Relaxed structures: Fm-3m TiN(100) on Cmc21 Sr2Nb2O7(010)

8 cells of TiN(100) on 3 of Sr2Nb2O7(010), with [011] along [001]; the film is strained by −0.7% and −4.5% in the plane and +1.0% along its normal. The learned potential PET-MAD placed the film on the substrate, for up to three pairs of terminations. DFT then relaxed up to 6 Å on each side of the interface, with the rest of the substrate held and the rest of the film rigid, and the same atoms of each slab alone.

The interface (48 N, 24 Nb, 84 O, 24 Sr and 48 Ti atoms), relaxed in r2SCAN+rVV10:
228
Lattice="0 5.7132 0 -11.8827 0 0 0 0 50.4" pbc="T T F"
O -11.88 1.044 6.515
O -7.919 1.044 6.515
O -3.958 1.044 6.515
O -11.88 3.892 6.893
O -7.919 3.892 6.893
O -3.958 3.892 6.893
Sr -9.9 2.408 7.204
Sr -5.94 2.408 7.204
Sr -1.979 2.408 7.204
Nb -11.878 5.456 7.787
Nb -7.917 5.456 7.787
Nb -3.956 5.456 7.787
O -9.9 5.666 8.169
O -5.94 5.666 8.169
O -1.979 5.666 8.169
O -11.881 1.749 9.196
O -7.92 1.749 9.196
O -3.959 1.749 9.196
O -11.881 4.607 9.741
O -7.92 4.607 9.741
O -3.959 4.607 9.741
Nb -11.871 2.877 10.651
Nb -7.91 2.877 10.651
Nb -3.949 2.877 10.651
Sr -9.897 0.021 10.803
Sr -5.936 0.021 10.803
Sr -1.975 0.021 10.803
O -9.901 2.993 10.886
O -5.94 2.993 10.886
O -1.979 2.993 10.886
O -7.922 1.424 11.992
O -3.961 1.424 11.992
O 0 1.424 11.992
O -7.922 4.28 12.408
O -3.961 4.28 12.408
O 0 4.28 12.408
O -9.902 0.142 13.503
O -5.941 0.142 13.503
O -1.98 0.142 13.503
Sr -9.902 2.875 13.578
Sr -5.941 2.875 13.578
Sr -1.98 2.875 13.578
Nb -7.922 0.006 13.754
Nb -3.961 0.006 13.754
Nb 0 0.006 13.754
O -7.922 1.74 14.672
O -3.961 1.74 14.672
O 0 1.74 14.672
O -7.922 4.558 15.175
O -3.961 4.558 15.175
O 0 4.558 15.175
O -9.902 2.883 16.227
O -5.941 2.883 16.227
O -1.98 2.883 16.227
Nb -7.922 2.689 16.53
Nb -3.961 2.689 16.53
Nb 0 2.689 16.53
O -7.922 1.18 17.541
O -3.961 1.18 17.541
O 0 1.18 17.541
Sr -9.902 5.352 17.698
Sr -5.941 5.352 17.698
Sr -1.98 5.352 17.698
O -7.922 3.9 17.943
O -3.961 3.9 17.943
O 0 3.9 17.943
O -9.902 1.043 19.784
O -5.941 1.043 19.784
O -1.98 1.043 19.784
Sr -7.922 2.495 20.029
Sr -3.961 2.495 20.029
Sr 0 2.495 20.029
O -9.902 4.036 20.185
O -5.941 4.036 20.185
O -1.98 4.036 20.185
Nb -9.902 5.546 21.197
Nb -5.941 5.546 21.197
Nb -1.98 5.546 21.197
O -7.922 0.026 21.499
O -3.961 0.026 21.499
O 0 0.026 21.499
O -9.902 1.701 22.552
O -5.941 1.701 22.552
O -1.98 1.701 22.552
O -9.902 4.597 23.055
O -5.941 4.597 23.055
O -1.98 4.597 23.055
Nb -9.902 2.863 23.972
Nb -5.941 2.863 23.972
Nb -1.98 2.863 23.972
Sr -7.922 0.018 24.149
Sr -3.961 0.018 24.149
Sr 0 0.018 24.149
O -7.922 2.998 24.224
O -3.961 2.998 24.224
O 0 2.998 24.224
O -9.902 1.424 25.319
O -5.941 1.424 25.319
O -1.98 1.424 25.319
O -9.902 4.28 25.734
O -5.941 4.28 25.734
O -1.98 4.28 25.734
O -7.922 0.143 26.863
Nb -1.981 0.118 26.934
Sr -11.864 2.959 26.879
Sr -7.922 3.024 26.932
Sr -3.98 2.959 26.88
Nb -9.884 0.118 26.957
Nb -5.96 0.118 26.956
O -11.868 0.153 26.97
O -3.976 0.154 26.97
O -1.981 1.763 28.058
O -9.777 1.716 28.195
O -6.068 1.716 28.196
O -9.76 4.57 28.507
O -6.084 4.569 28.506
O -1.982 4.631 28.47
O -3.93 2.974 29.4
O -0.032 2.975 29.399
Nb -1.981 2.975 29.732
Sr -7.921 0.139 29.897
Nb -9.96 2.979 29.876
Nb -5.885 2.979 29.876
Sr -3.863 0.061 29.976
Sr -0.099 0.061 29.975
O -7.922 2.964 30.011
O -1.981 1.511 30.949
O -10.258 1.503 31.029
O -5.588 1.502 31.029
O -10.347 4.338 31.135
O -5.5 4.338 31.134
O -1.982 4.346 31.051
N -3.51 0.071 33.044
N -0.455 0.071 33.045
Ti -1.982 1.496 33.008
Ti -1.983 4.351 33.025
Ti -10.821 1.497 33.077
Ti -5.027 1.497 33.076
N -3.503 2.921 33.103
N -0.463 2.921 33.104
Ti -10.834 4.35 33.084
Ti -5.014 4.35 33.084
N -9.356 0.068 33.22
N -6.492 0.068 33.22
N -9.364 2.922 33.248
N -6.485 2.922 33.248
Ti -7.924 1.504 33.369
Ti -7.924 4.342 33.37
Ti -3.467 0.067 35.223
Ti -0.499 0.067 35.223
N -10.908 1.494 35.218
N -4.94 1.494 35.218
N -1.983 1.493 35.169
Ti -3.464 2.922 35.229
Ti -0.501 2.922 35.229
N -10.909 4.352 35.228
N -4.939 4.352 35.228
N -1.983 4.353 35.181
Ti -9.441 0.066 35.339
Ti -6.408 0.066 35.339
N -7.924 1.494 35.319
Ti -9.444 2.923 35.346
Ti -6.404 2.923 35.345
N -7.924 4.352 35.319
Ti -1.983 1.494 37.327
Ti -1.983 4.35 37.329
N -3.459 0.066 37.402
N -0.507 0.066 37.402
Ti -10.909 1.494 37.36
Ti -7.924 1.494 37.395
Ti -4.94 1.494 37.36
N -3.459 2.922 37.408
N -0.506 2.922 37.408
Ti -10.909 4.351 37.364
Ti -7.924 4.351 37.393
Ti -4.939 4.351 37.363
N -9.419 0.066 37.451
N -6.429 0.066 37.451
N -9.419 2.923 37.456
N -6.429 2.923 37.456
N -10.894 1.493 39.529
N -7.923 1.493 39.529
N -4.952 1.493 39.529
N -1.982 1.493 39.529
N -10.894 4.35 39.529
N -7.923 4.35 39.529
N -4.952 4.35 39.529
N -1.982 4.35 39.529
Ti -9.41 0.066 39.56
Ti -6.439 0.066 39.56
Ti -3.468 0.066 39.56
Ti -0.498 0.066 39.56
Ti -9.41 2.923 39.56
Ti -6.439 2.923 39.56
Ti -3.468 2.923 39.56
Ti -0.498 2.923 39.56
N -9.41 0.065 41.676
N -6.439 0.065 41.676
N -3.469 0.065 41.676
N -0.498 0.065 41.676
Ti -10.898 1.493 41.653
Ti -7.927 1.493 41.653
Ti -4.956 1.493 41.653
Ti -1.985 1.493 41.653
N -9.41 2.921 41.676
N -6.439 2.921 41.676
N -3.469 2.921 41.676
N -0.498 2.921 41.676
Ti -10.898 4.35 41.653
Ti -7.927 4.35 41.653
Ti -4.956 4.35 41.653
Ti -1.985 4.35 41.653
Ti -9.41 0.065 43.682
Ti -6.439 0.065 43.682
Ti -3.468 0.065 43.682
Ti -0.498 0.065 43.682
Ti -9.41 2.921 43.682
Ti -6.439 2.921 43.682
Ti -3.468 2.921 43.682
Ti -0.498 2.921 43.682
N -10.895 1.494 43.895
N -7.924 1.494 43.895
N -4.953 1.494 43.895
N -1.982 1.494 43.895
N -10.895 4.351 43.895
N -7.924 4.351 43.895
N -4.953 4.351 43.895
N -1.982 4.351 43.895

The strained slab of Fm-3m TiN(100) alone (48 N and 48 Ti atoms), relaxed in r2SCAN+rVV10:
96
Lattice="0 5.7132 0 -11.8827 0 0 0 0 24" pbc="T T F"
N -9.41 0.06 6.601
N -6.439 0.06 6.601
N -3.469 0.06 6.601
N -0.498 0.06 6.601
N -9.41 2.917 6.601
N -6.439 2.917 6.601
N -3.469 2.917 6.601
N -0.498 2.917 6.601
Ti -10.895 1.488 6.796
Ti -7.925 1.488 6.796
Ti -4.954 1.488 6.796
Ti -1.983 1.488 6.796
Ti -10.895 4.345 6.796
Ti -7.925 4.345 6.796
Ti -4.954 4.345 6.796
Ti -1.983 4.345 6.796
Ti -9.41 0.06 8.83
Ti -6.439 0.06 8.83
Ti -3.469 0.06 8.83
Ti -0.498 0.06 8.83
N -10.895 1.488 8.783
N -7.925 1.488 8.783
N -4.954 1.488 8.783
N -1.983 1.488 8.783
Ti -9.41 2.917 8.83
Ti -6.439 2.917 8.83
Ti -3.469 2.917 8.83
Ti -0.498 2.917 8.83
N -10.895 4.345 8.783
N -7.925 4.345 8.783
N -4.954 4.345 8.783
N -1.983 4.345 8.783
Ti -10.896 1.488 10.886
Ti -7.925 1.488 10.886
Ti -4.954 1.488 10.886
Ti -1.983 1.488 10.886
Ti -10.896 4.345 10.886
Ti -7.925 4.345 10.886
Ti -4.954 4.345 10.886
Ti -1.983 4.345 10.886
N -9.41 0.06 10.96
N -6.439 0.06 10.96
N -3.469 0.06 10.96
N -0.498 0.06 10.96
N -9.41 2.917 10.96
N -6.439 2.917 10.96
N -3.469 2.917 10.96
N -0.498 2.917 10.96
Ti -9.41 0.061 13.085
Ti -6.44 0.061 13.085
Ti -3.469 0.061 13.085
Ti -0.498 0.061 13.085
N -10.895 1.488 13.054
N -7.924 1.488 13.054
N -4.953 1.488 13.054
N -1.982 1.488 13.054
Ti -9.41 2.917 13.085
Ti -6.44 2.917 13.085
Ti -3.469 2.917 13.085
Ti -0.498 2.917 13.085
N -10.895 4.344 13.054
N -7.924 4.344 13.054
N -4.953 4.344 13.054
N -1.982 4.344 13.054
N -9.411 0.059 15.201
N -6.44 0.059 15.201
N -3.47 0.059 15.201
N -0.499 0.059 15.201
Ti -10.898 1.487 15.179
Ti -7.927 1.487 15.179
Ti -4.957 1.487 15.179
Ti -1.986 1.487 15.179
N -9.411 2.915 15.201
N -6.44 2.915 15.201
N -3.47 2.915 15.201
N -0.499 2.915 15.201
Ti -10.898 4.344 15.179
Ti -7.927 4.344 15.179
Ti -4.957 4.344 15.179
Ti -1.986 4.344 15.179
Ti -9.411 0.059 17.208
Ti -6.44 0.059 17.208
Ti -3.469 0.059 17.208
Ti -0.498 0.059 17.208
Ti -9.411 2.915 17.208
Ti -6.44 2.915 17.208
Ti -3.469 2.915 17.208
Ti -0.498 2.915 17.208
N -10.895 1.489 17.42
N -7.924 1.489 17.42
N -4.954 1.489 17.42
N -1.983 1.489 17.42
N -10.895 4.345 17.42
N -7.924 4.345 17.42
N -4.954 4.345 17.42
N -1.983 4.345 17.42
